Relaxed structures: amorphous SiO2/HfO2 with an oxide layer of 50% Al and 50% Th

Each slab has the added oxide between SiO2 below and HfO2 above. Learned potentials melted, quenched and relaxed it. DFT then relaxed only its middle, for up to 12 steps.

A slab (Al4Hf24O110Si24Th4), relaxed in r2SCAN:
166
Lattice="10.5 0 0 0 10.5 0 0 0 29" pbc="T T F"
O 4.412 6.795 5.182
O 7.144 5.593 5.283
O 6.762 8.245 5.322
O 9.366 8.758 5.33
O 7.743 0.365 5.516
O 1.712 7.989 5.512
O 1.966 5.513 5.718
Si 6.051 6.814 5.697
O 9.973 4.476 5.765
Si 2.872 6.86 5.903
Si 7.913 9.271 5.911
O 7.751 3.126 6.061
Si 8.308 4.665 6.087
O 5.55 1.588 6.192
Si 0.274 8.526 6.15
Si 7.18 1.645 6.391
Si 0.908 4.649 6.624
O 0.64 10.018 6.641
O 3.124 0.401 6.743
O 1.903 3.441 7.147
Si 4.538 0.977 7.31
O 5.881 6.712 7.309
O 10.245 7.582 7.35
O 8.402 5.485 7.484
O 3.268 7.054 7.481
Si 1.796 0.036 7.613
O 7.734 9.245 7.56
O 4.245 4.676 7.685
O 7.498 1.3 7.969
O 0.429 5.288 8.056
Si 4.544 6.226 8.067
Si 9.655 6.299 8.135
Si 3.195 3.532 8.159
O 5.365 10.351 8.16
O 4.045 2.17 8.268
O 1.057 1.199 8.507
Si 6.973 10.341 8.518
O 2.264 9.379 8.658
O 2.822 4.183 9.603
O 9.105 6.64 9.589
O 4.61 6.252 9.663
Si 0.692 1.275 10.078
O 7.172 10.341 10.112
Si 1.751 8.943 10.18
O 9.709 1.875 10.32
O 0.794 7.642 10.316
Si 3.89 5.037 10.521
O 0.929 10.278 10.662
O 1.567 2.367 10.875
O 4.993 3.943 10.934
Si 9.819 7.221 10.939
Th 5.702 1.903 10.972
O 2.991 8.519 11.154
O 3.767 1.103 11.332
O 7.545 2.937 11.339
O 9.144 8.588 11.389
Al 8.046 9.826 11.638
Si 8.971 2.285 11.713
O 3.133 5.833 11.688
Si 2.579 1.932 12.037
O 9.717 6.087 12.068
Si 2.996 7.33 12.293
O 8.607 0.854 12.419
O 6.788 9.323 12.719
O 3.18 3.178 12.897
O 9.504 3.265 12.919
O 1.736 0.995 13.033
O 4.316 7.551 13.248
Al 9.208 5.045 13.338
O 1.716 7.373 13.258
O 5.9 1.197 13.388
O 7.438 4.716 13.716
Si 6.339 10.191 13.964
Si 2.22 0.602 14.517
Th 7.485 2.479 14.506
Si 3.486 3.212 14.509
O 2.66 9.603 14.62
O 4.958 3.907 14.726
Al 6.179 5.198 14.844
Si 4.647 7.898 14.786
Al 1.83 8.118 14.795
O 7.591 0.179 14.948
O 3.438 1.615 14.949
O 5.298 9.378 14.902
O 9.812 5.536 14.955
O 2.217 3.82 15.326
O 5.777 6.831 15.297
O 0.854 0.873 15.381
O 3.306 7.434 15.704
O 0.331 8.349 15.651
O 9.312 2.695 15.851
O 7.175 4.992 16.297
Th 9.396 10.114 16.334
Hf 0.956 2.656 16.405
O 8.249 7.912 16.437
Hf 9.931 6.699 16.486
O 6.909 2.504 16.935
Hf 8.497 3.822 17.396
Hf 6.81 6.794 17.375
O 1.219 6.469 17.543
O 2.361 2.03 17.606
O 5.193 8.146 17.633
O 0.093 3.973 17.722
O 10.432 1.024 17.804
Hf 3.366 6.846 17.786
O 5.166 5.581 17.875
O 7.754 10.333 17.902
O 8.761 5.822 18.019
O 9.94 8.65 18.337
O 2.756 8.64 18.561
O 2.852 5.076 18.839
Th 6.291 1.747 18.954
O 4.311 0.286 19.139
O 8.549 2.693 19.095
Hf 0.967 5.125 19.182
Hf 2.872 1.641 19.378
O 4.273 2.985 19.437
Hf 8.202 9.187 19.409
O 6.91 7.572 19.472
Hf 1.032 8.782 19.471
Hf 4.936 8.814 19.497
Hf 10.118 1.658 19.646
Hf 4.794 4.917 19.711
O 4.193 6.973 19.848
O 1.264 3.182 20.034
O 1.489 0.188 20.084
O 6.502 3.798 20.058
O 1.177 6.936 20.15
O 6.561 10.22 20.143
O 9.299 0.022 20.313
O 0.103 1.741 21.715
O 5.349 1.742 21.739
O 0.102 5.24 21.715
O 5.348 5.241 21.738
O 0.101 8.74 21.715
O 5.348 8.741 21.739
O 2.631 1.734 21.924
O 7.876 1.743 21.922
O 2.63 5.236 21.921
O 7.875 5.241 21.923
O 2.631 8.737 21.924
O 7.873 8.742 21.925
Hf 1.516 3.485 22.2
Hf 6.761 3.491 22.221
Hf 1.516 6.987 22.2
Hf 6.761 6.99 22.22
Hf 1.516 10.486 22.203
Hf 6.761 10.492 22.22
Hf 4.096 1.735 23.322
Hf 9.353 1.74 23.302
Hf 4.095 5.235 23.32
Hf 9.353 5.239 23.302
Hf 4.096 8.735 23.322
Hf 9.352 8.74 23.302
O 0.147 3.487 23.671
O 2.948 3.486 23.738
O 5.392 3.489 23.696
O 8.207 3.492 23.738
O 0.145 6.991 23.669
O 2.948 6.985 23.738
O 5.392 6.987 23.695
O 8.206 6.99 23.737
O 0.144 10.49 23.67
O 2.948 10.485 23.743
O 5.391 10.489 23.694
O 8.205 10.493 23.737

A slab (Al4Hf24O110Si24Th4), relaxed in r2SCAN:
166
Lattice="10.5 0 0 0 10.5 0 0 0 29" pbc="T T F"
O 4.008 6.889 5.188
O 0.987 2.714 5.326
O 1.86 5.415 5.315
O 1.375 8.033 5.372
O 0.278 0.039 5.519
O 5.607 4.732 5.559
O 6.736 7.254 5.573
O 9.162 8.438 5.726
Si 2.464 6.873 5.785
O 5.872 1.86 5.909
Si 0.933 4.253 5.948
Si 5.41 6.345 5.883
Si 0.179 8.973 6.025
O 9.908 4.815 6.053
Si 1.073 1.298 6.178
O 6.916 9.828 6.172
O 2.594 0.757 6.399
Si 6.163 3.413 6.376
O 7.766 3.491 6.394
Si 7.649 8.38 6.364
Si 6.219 0.589 6.906
Si 8.824 4.387 7.194
O 2.664 7.051 7.405
O 1.383 4.031 7.477
O 5.21 6.527 7.481
O 4.829 0.07 7.602
O 0.377 8.959 7.624
O 0.527 1.597 7.708
Si 3.307 0.58 7.854
O 5.564 3.476 7.876
O 8.032 5.595 7.874
O 7.292 1.156 8.018
O 7.77 8.082 7.974
Si 3.836 6.4 8.332
O 9.531 3.603 8.434
O 3.392 2.081 8.477
Si 0.557 3.048 8.456
O 3.46 4.846 8.455
Si 4.21 3.451 8.74
O 2.446 10.055 8.816
Si 8.039 6.818 8.896
Si 1.108 9.22 9.052
Si 6.962 1.077 9.681
O 6.811 6.362 9.792
O 3.941 7.06 9.773
O 9.293 7.188 9.868
O 0.153 10.188 9.869
O 0.927 2.883 10.032
O 1.575 8.028 10.082
O 5.676 0.176 10.21
O 8.164 0.201 10.207
O 4.513 3.552 10.343
O 6.896 2.568 10.411
Si 2.993 7.795 10.883
Si 9.53 10.43 10.962
O 3.7 9.223 11.24
Si 5.866 3.483 11.304
O 6.031 8.121 11.336
Si 6.627 6.609 11.358
Si 5.285 9.581 11.38
Si 0.199 2.669 11.517
Si 9.42 7.506 11.478
O 9.899 1.276 11.747
O 6.074 5.099 11.764
O 9.333 9.083 11.82
O 9.792 3.916 11.918
O 8.069 6.743 12.14
O 0.102 6.805 12.249
O 3.008 6.851 12.204
O 1.418 2.497 12.601
O 5.279 2.868 12.653
Th 3.257 3.902 12.836
O 5.603 10.256 12.82
Th 9.755 5.321 13.68
Al 3.708 7.028 13.849
O 5.181 7.89 13.83
O 1.332 4.645 14.186
Si 5.525 9.404 14.226
O 3.974 5.337 14.297
Hf 0.889 2.356 14.745
O 3.121 2.683 14.705
O 9.545 3.186 14.859
O 0.455 0.517 15.096
O 6.878 9.468 15.086
O 4.343 10.039 15.207
O 2.882 7.522 15.297
O 9.914 8.074 15.421
O 8.617 5.487 15.683
O 6.777 3.112 16.038
Al 8.397 3.761 16.142
Th 4.935 2.001 16.167
Th 2.543 5.126 16.214
Al 3.511 8.836 16.307
Hf 0.046 9.641 16.432
O 1.279 3.009 16.588
Al 9.389 6.856 16.584
O 0.502 5.916 16.891
Hf 6.947 9.19 17.052
O 2.057 9.562 17.057
O 8.784 10.216 17.271
O 6.212 0.583 17.378
O 7.814 7.41 17.45
O 4.035 3.707 17.468
O 4.886 8.428 17.458
O 9.099 3.585 17.804
O 2.957 6.611 17.886
O 10.1 7.865 18.031
O 3.882 0.711 18.113
O 0.399 0.68 18.294
Hf 0.613 2.888 18.46
Hf 1.058 6.717 18.742
O 1.672 4.601 18.905
Hf 2.251 0.042 18.956
O 7.274 9.488 19.237
Hf 8.94 0.359 19.289
Hf 5.633 0.577 19.312
Hf 4.047 7.586 19.274
Hf 8.511 7.428 19.448
O 2.185 8.453 19.432
O 7.335 1.831 19.461
O 2.18 2.147 19.462
Hf 3.542 3.822 19.452
O 7.518 5.617 19.509
Hf 8.095 3.727 19.585
O 4.451 5.685 19.931
O 10.056 6.036 19.93
O 4.843 2.356 19.991
O 9.776 2.372 19.962
O 9.777 9.237 20.044
O 4.702 9.376 20.002
O 3.399 0.495 21.609
O 8.65 0.498 21.598
O 3.399 3.994 21.61
O 8.653 4 21.595
O 3.396 7.502 21.61
O 8.649 7.509 21.595
O 0.681 0.499 21.801
O 5.928 0.496 21.803
O 0.682 3.997 21.797
O 5.928 3.999 21.796
O 0.679 7.501 21.802
O 5.925 7.499 21.797
Hf 4.814 2.247 22.09
Hf 10.067 2.247 22.08
Hf 4.813 5.748 22.09
Hf 10.069 5.748 22.079
Hf 4.811 9.248 22.093
Hf 10.065 9.251 22.083
Hf 2.151 0.496 23.195
Hf 7.405 0.497 23.186
Hf 2.15 3.994 23.193
Hf 7.404 3.999 23.18
Hf 2.149 7.498 23.196
Hf 7.402 7.5 23.182
O 8.7 5.752 23.548
O 1.003 2.248 23.617
O 3.447 2.244 23.566
O 8.698 2.25 23.551
O 6.258 2.252 23.611
O 1.006 5.746 23.611
O 3.448 5.747 23.566
O 6.259 5.75 23.61
O 1.003 9.249 23.617
O 3.447 9.247 23.571
O 6.257 9.246 23.615
O 8.699 9.251 23.558

A slab (Al4Hf24O110Si24Th4), relaxed in r2SCAN:
166
Lattice="10.5 0 0 0 10.5 0 0 0 29" pbc="T T F"
O 7.545 0.778 5.343
O 10.329 0.141 5.459
O 1.851 8.677 5.571
O 4.796 1.503 5.687
O 2.276 0.732 5.837
O 2.401 5.958 5.788
O 6.737 3.185 5.855
Si 8.825 0.057 6.071
Si 6.364 1.635 6.1
O 4.416 7.71 6.072
O 8.548 8.969 6.066
Si 2.773 7.508 6.224
Si 1.202 10.078 6.164
O 2.776 3.269 6.347
O 6.147 5.694 6.266
Si 3.366 1.736 6.454
O 0.393 4.509 6.803
Si 2.027 4.667 6.756
Si 6.69 4.343 6.967
O 9.346 6.672 7.007
Si 5.548 6.995 7.028
Si 8.456 7.984 7.332
O 8.212 4.478 7.51
O 6.854 7.806 7.54
O 8.913 0.657 7.603
Si 9.656 5.201 7.618
O 6.475 1.238 7.682
O 2.497 7.604 7.824
O 0.888 9.844 7.755
O 3.584 1.217 7.969
O 5.593 3.934 8.109
O 2.55 5.073 8.245
O 4.798 6.534 8.388
O 9.142 8.653 8.636
Si 7.773 1.135 8.665
Si 3.217 6.475 8.734
Si 0.05 9.358 9.057
O 10.115 5.268 9.166
O 7.717 2.571 9.394
Si 4.028 1.301 9.539
Si 6.278 3.416 9.547
O 0.559 7.932 9.78
O 7.408 10.474 9.775
O 4.743 10.376 9.914
O 5.084 2.438 10.004
O 0.071 0.024 10.148
Si 10.143 6.599 10.16
O 3.171 6.547 10.352
O 2.78 1.598 10.532
O 6.636 4.574 10.578
O 8.649 6.911 10.688
Si 6.129 10.243 10.766
O 2.381 4.15 10.927
O 0.419 5.949 11.396
Si 3.148 5.442 11.54
Si 2.121 2.68 11.579
O 6.066 8.789 11.611
Si 0.423 0.405 11.685
O 0.601 2.022 11.717
O 6.162 0.832 11.947
Th 7.086 6.17 12.044
O 4.561 5.209 12.305
O 1.717 10.211 12.343
O 9.687 10.248 12.571
O 2.363 6.092 12.895
Si 0.719 6.242 12.922
O 3.788 8.896 13
O 2.688 2.935 13.058
Si 5.371 8.7 13.141
O 0.281 7.771 13.332
O 8.196 8.07 13.413
Si 9.571 8.871 13.455
Si 2.664 9.894 13.634
O 5.647 7.194 13.656
O 0.062 5.107 13.792
Th 5.764 1.424 13.981
O 3.465 0.751 14.07
O 7.727 5.402 14.096
O 6.001 9.655 14.293
Th 4.01 5.428 14.634
O 8.046 1.537 14.688
Al 2.423 2.271 14.671
O 0.686 1.733 14.837
Al 9.268 5.138 14.91
O 1.883 9.269 14.869
O 4.603 3.262 14.988
O 9.672 9.503 14.999
Al 9.693 0.838 15.084
O 2.042 3.985 15.669
Th 7.349 7.738 15.719
O 2.27 6.716 15.796
O 9.603 6.592 15.901
O 9.261 3.868 16.131
O 5.473 6.461 16.15
Hf 0.713 8.229 16.165
O 5.878 1.568 16.328
O 2.826 1.729 16.387
Hf 7.836 2.43 16.577
O 9.553 1.393 16.778
Al 4.352 2.698 16.806
Hf 0.632 2.825 16.8
O 4.059 4.415 17.326
Hf 2.292 5.556 17.397
O 6.955 9.268 17.387
O 6.809 3.984 17.496
O 1.162 9.681 17.463
O 9.437 8.359 17.599
O 7.576 6.559 17.779
O 4.141 9.611 17.809
O 0.623 4.59 17.881
Hf 5.823 0.324 18.092
Hf 2.548 0.577 18.138
Hf 5.601 5.706 18.112
Hf 9.573 6.041 18.122
O 0.993 7.085 18.084
O 4.342 1.72 18.387
O 7.423 1.634 18.485
O 1.204 1.932 18.454
O 3.624 6.612 18.581
Hf 7.723 8.364 19.212
Hf 0.262 8.788 19.239
Hf 7.362 3.417 19.445
O 5.88 7.358 19.377
Hf 4.15 8.385 19.395
O 8.933 4.543 19.476
O 5.823 4.6 19.821
O 9.369 7.194 19.755
O 2.27 9.651 19.769
O 5.827 9.837 19.829
O 9.154 9.817 19.805
O 0.487 3.341 21.475
O 3.988 3.341 21.472
O 7.491 3.343 21.47
O 0.48 8.592 21.468
O 3.989 8.591 21.468
O 7.5 8.593 21.468
O 0.488 0.62 21.662
O 3.989 0.616 21.663
O 7.491 0.619 21.659
O 0.486 5.867 21.664
O 3.987 5.866 21.664
O 7.488 5.869 21.659
Hf 5.741 10.004 21.949
Hf 2.235 4.752 21.957
Hf 5.738 4.753 21.954
Hf 9.236 4.75 21.955
Hf 2.236 10.005 21.951
Hf 9.239 10 21.953
Hf 0.487 2.086 23.057
Hf 3.989 2.088 23.054
Hf 7.491 2.086 23.053
Hf 0.485 7.339 23.052
Hf 3.988 7.338 23.051
Hf 7.49 7.338 23.05
O 2.238 3.381 23.43
O 5.74 3.38 23.425
O 9.234 3.378 23.429
O 2.234 8.632 23.419
O 5.741 8.631 23.419
O 9.239 8.63 23.43
O 2.238 0.94 23.478
O 5.74 0.939 23.477
O 9.238 0.935 23.48
O 2.236 6.192 23.479
O 5.738 6.191 23.478
O 9.235 6.187 23.48

A slab (Al4Hf24O110Si24Th4), relaxed in r2SCAN:
166
Lattice="10.5 0 0 0 10.5 0 0 0 29" pbc="T T F"
O 6.318 6.711 5.33
O 3.939 5.173 5.353
O 8.316 8.392 5.508
O 9.181 1.003 5.65
O 1.421 1.264 5.584
O 1.202 4.577 5.648
O 3.978 0.631 5.785
O 8.992 4.563 5.846
O 5.67 9.144 5.817
O 0.269 9.429 5.785
O 10.44 6.802 5.856
O 6.534 1.057 6.009
Si 5.37 5.598 6.022
Si 6.825 8.054 6.091
Si 0.126 0.5 6.167
O 6.305 4.277 6.178
Si 2.709 4.539 6.241
Si 9.786 8.22 6.215
Si 10.389 5.257 6.329
Si 5.329 0.082 6.459
Si 2.78 1.459 6.453
O 3.137 3.019 6.538
Si 7.97 1.132 6.731
Si 7.769 4.099 6.836
O 8.038 2.604 7.367
O 4.993 6.322 7.422
O 2.613 5.385 7.625
O 7.034 8.044 7.72
O 0.086 0.824 7.78
O 9.595 8.329 7.83
O 8.042 10.459 7.843
O 2.591 0.856 7.954
O 10.423 5.112 7.964
O 5.168 0.045 8.082
O 7.86 4.992 8.186
Si 8.206 8.943 8.409
Si 3.793 6.082 8.465
Si 1.27 0.757 8.881
O 3.293 7.546 8.949
Si 9.235 4.966 9.055
O 1.002 9.773 9.54
Si 4.987 0.401 9.67
O 4.201 5.238 9.797
O 9.232 6.328 9.915
O 8.18 8.759 9.99
O 1.252 1.787 10.119
O 4.592 1.906 10.097
O 9.537 3.798 10.111
O 3.787 9.893 10.128
Si 3.524 8.341 10.343
O 6.236 10.47 10.634
Si 8.861 7.569 10.842
Si 0.9 9.163 11.037
O 4.694 7.489 11.111
Si 4.571 5.902 11.252
O 2.201 8.235 11.263
O 10.189 8.204 11.485
O 5.998 5.147 11.598
Si 0.979 1.532 11.716
Si 9.831 3.918 11.731
O 7.864 7.01 11.971
O 0.783 10.449 12.013
Th 4.44 2.946 12.078
O 10.179 2.374 12.169
O 0.502 4.874 12.24
O 3.556 5.305 12.345
Si 6.253 10.48 12.283
O 8.392 4.375 12.364
O 2.318 1.998 12.52
Si 7.324 5.574 12.472
O 5.834 1.495 12.795
O 5.045 9.552 12.87
O 7.744 10.333 12.903
Th 1.726 5.617 14.043
O 6.942 5.815 14.007
O 2.361 8.127 14.091
O 5.142 3.622 14.167
Al 2.222 1.87 14.385
Al 7.914 0.558 14.501
Hf 3.941 9.245 14.529
O 3.805 1.044 14.642
O 1.036 0.671 14.661
O 1.996 3.564 14.691
O 10.204 6.47 14.721
O 7.507 2.193 15.03
Al 8.472 6.334 15.088
O 7.988 7.999 15.085
Th 0.478 9.213 15.229
O 6.362 10.305 15.205
Hf 5.515 1.904 15.4
O 5.331 7.998 15.363
Hf 5.506 5.144 15.515
O 9.051 10.396 15.632
O 3.651 5.946 15.744
Si 6.733 8.764 15.725
O 7.795 5.101 16.167
O 2.757 9.622 16.232
O 4.88 3.446 16.609
Th 8.911 3.298 17.06
O 0.025 4.803 17.318
O 7.152 8.935 17.288
O 5.121 1.112 17.369
O 10.291 8.848 17.379
O 5.605 5.691 17.467
O 7.652 1.446 17.575
O 10.257 1.365 17.555
Hf 3.775 6.595 17.759
Hf 8.803 10.311 17.808
O 4.53 8.505 17.919
Hf 3.606 10.35 17.926
Al 3.839 3.248 18.092
O 2.684 1.891 18.177
O 1.926 7.095 18.336
O 2.894 4.723 18.386
O 7.549 3.596 18.883
Hf 0.928 5.154 18.976
Hf 0.938 1.417 19.121
Hf 6.311 1.49 19.081
Hf 0.703 8.465 19.128
Hf 6.222 8.535 19.143
O 2.041 10.052 19.114
Hf 6.506 5.275 19.23
O 7.447 6.947 19.282
O 7.425 10.223 19.395
O 4.955 3.167 19.487
O 0.106 3.277 19.535
O 4.829 6.678 19.64
O 10.061 10.275 19.588
O 4.895 10.396 19.62
O 10.27 6.729 19.65
O 0.855 1.515 21.255
O 6.105 1.516 21.257
O 0.855 5.024 21.253
O 6.106 5.021 21.256
O 0.857 8.522 21.254
O 6.106 8.522 21.256
O 8.827 5.025 21.449
O 3.578 8.524 21.45
O 8.829 8.523 21.45
O 3.578 1.525 21.45
O 8.827 1.526 21.45
O 3.578 5.024 21.451
Hf 4.692 3.275 21.743
Hf 9.941 3.276 21.739
Hf 4.693 6.776 21.74
Hf 9.944 6.774 21.738
Hf 4.694 10.274 21.739
Hf 9.944 10.275 21.738
Hf 2.107 1.522 22.839
Hf 7.358 1.522 22.841
Hf 2.107 5.024 22.839
Hf 7.358 5.024 22.841
Hf 2.107 8.523 22.839
Hf 7.359 8.523 22.84
O 0.815 3.276 23.209
O 6.065 3.273 23.214
O 0.814 6.776 23.211
O 6.065 6.777 23.212
O 0.814 10.274 23.211
O 6.065 10.275 23.212
O 3.255 3.273 23.267
O 8.506 3.275 23.266
O 3.255 6.773 23.264
O 8.507 6.772 23.265
O 3.255 10.274 23.263
O 8.506 10.273 23.263

A slab (Al4Hf24O110Si24Th4), relaxed in r2SCAN:
166
Lattice="10.5 0 0 0 10.5 0 0 0 29" pbc="T T F"
O 1.486 5.811 5.24
O 1.448 0.438 5.534
O 2.027 2.975 5.496
O 0.643 8.482 5.597
O 9.312 0.175 5.915
O 3.98 1.221 5.912
O 10.128 4.132 5.993
Si 1.259 4.335 5.954
O 6.756 0.891 6.077
Si 1.515 7.2 6.149
Si 2.407 1.551 6.23
O 5.111 9.277 6.158
Si 0.287 9.986 6.156
O 3.102 7.544 6.363
Si 5.26 0.381 6.482
Si 8.188 0.898 6.889
Si 4.492 8.036 7.041
O 8.543 2.497 7.216
Si 9.067 4.085 7.249
O 7.865 5.227 7.17
O 5.612 6.841 7.237
O 1.867 4.511 7.457
O 0.76 6.857 7.556
O 0.387 9.993 7.779
O 2.063 1.444 7.86
Si 6.961 6.324 8.035
O 5.217 0.581 8.083
O 8.077 10.421 8.234
Si 0.943 5.465 8.377
O 10.018 4.666 8.5
O 7.754 7.709 8.468
O 4.125 8.691 8.498
Si 0.948 0.635 8.781
Si 7.731 9.171 9.194
Si 4.861 9.972 9.191
O 10.36 1.736 9.275
O 6.552 5.592 9.41
O 1.552 5.758 9.823
O 6.25 9.388 9.793
O 1.434 10.232 10.075
O 4.135 0.21 10.4
O 8.705 9.271 10.476
Si 9.804 2.347 10.683
O 8.387 3.157 10.669
O 6.215 1.726 10.9
Si 6.404 5.924 10.982
O 0.467 3.271 11.295
Si 1.4 6.216 11.366
O 5.362 7.04 11.4
O 1.954 7.769 11.429
Si 1.516 9.364 11.472
Si 5.085 0.788 11.604
O 9.536 1.093 11.645
Si 7.036 2.954 11.585
O 6.246 4.434 11.668
O 7.777 6.6 11.661
O 10.339 6.162 11.818
Si 9.18 10.039 11.826
O 0.068 9.307 12.189
O 2.081 5.016 12.284
O 4.179 1.749 12.531
O 2.456 10.191 12.5
O 5.45 10.051 12.55
Si 1.226 3.65 12.678
Si 9.017 6.332 12.715
O 8.044 10.019 12.969
O 7.106 2.676 13.149
Th 6.232 8.151 13.199
Si 2.929 1.044 13.264
O 1.866 2.254 13.254
O 8.464 5.137 13.669
O 9.116 7.568 13.73
O 0.272 3.949 13.908
O 5.437 6.162 13.969
Hf 6.398 4.327 14.239
Al 8.146 0.116 14.657
O 3.137 0.591 14.811
O 9.907 0.038 14.956
O 4.705 8.376 15.114
O 4.896 3.516 15.34
O 7.777 3.567 15.427
Hf 9.59 4.413 15.353
O 7.678 9.027 15.406
Al 5.076 6.688 15.747
Th 9.919 8.35 15.726
O 7.154 1.016 15.796
O 0.346 6.052 15.779
Al 3.618 9.617 15.753
O 6.679 5.772 15.927
O 3.581 5.648 16.116
O 1.908 9.15 16.103
Th 1.103 1.25 16.219
O 2.248 3.405 16.238
O 9.836 2.558 16.294
Si 3.763 3.982 16.372
Hf 7.874 2.394 17.038
Hf 1.746 5.934 17.215
O 4.477 10.225 17.193
O 9.035 4.639 17.523
O 5.586 7.296 17.486
Th 6.678 9.54 17.545
O 10.415 10.024 17.512
O 8.361 7.624 17.651
O 6.635 3.847 17.804
Hf 7.197 5.864 17.844
O 2.975 7.425 17.93
O 4.016 3.939 18.012
O 0.47 7.356 17.974
O 2.25 0.565 18.098
O 8.146 0.711 18.16
Hf 1.738 9.064 18.282
O 1.19 4.599 18.656
O 10.479 2.155 19.031
O 5.606 1.685 19.073
Hf 4.025 0.51 19.2
Hf 9.724 0.342 19.31
Al 2.785 4.022 19.32
Hf 9.757 3.974 19.302
Hf 4.508 7.336 19.313
Hf 9.517 7.689 19.389
O 5.492 9.163 19.38
O 5.925 5.717 19.482
Hf 5.964 3.543 19.608
O 7.994 2.878 19.768
O 8.665 5.829 19.782
O 0.397 9.196 19.821
O 3.073 9.203 19.835
O 8.32 9.241 19.812
O 3.05 2.366 19.893
O 3.169 5.682 19.905
O 4.332 0.523 21.479
O 9.579 0.533 21.467
O 4.336 4.026 21.476
O 9.581 4.03 21.47
O 4.336 7.518 21.482
O 9.583 7.527 21.471
O 1.805 0.518 21.663
O 7.051 0.533 21.67
O 1.805 4.018 21.664
O 7.053 4.035 21.675
O 1.809 7.517 21.669
O 7.054 7.53 21.674
Hf 2.921 2.27 21.956
Hf 8.167 2.283 21.955
Hf 2.923 5.766 21.959
Hf 8.169 5.782 21.959
Hf 2.922 9.269 21.961
Hf 8.166 9.282 21.954
Hf 0.332 0.521 23.051
Hf 5.583 0.528 23.064
Hf 0.333 4.019 23.054
Hf 5.582 4.028 23.066
Hf 0.334 7.519 23.055
Hf 5.585 7.526 23.068
O 4.289 2.278 23.433
O 9.539 2.278 23.427
O 4.286 5.77 23.441
O 9.537 5.777 23.433
O 4.286 9.275 23.44
O 9.536 9.282 23.425
O 1.481 2.267 23.477
O 6.732 2.28 23.486
O 1.478 5.766 23.478
O 6.731 5.782 23.492
O 1.477 9.268 23.478
O 6.729 9.28 23.483
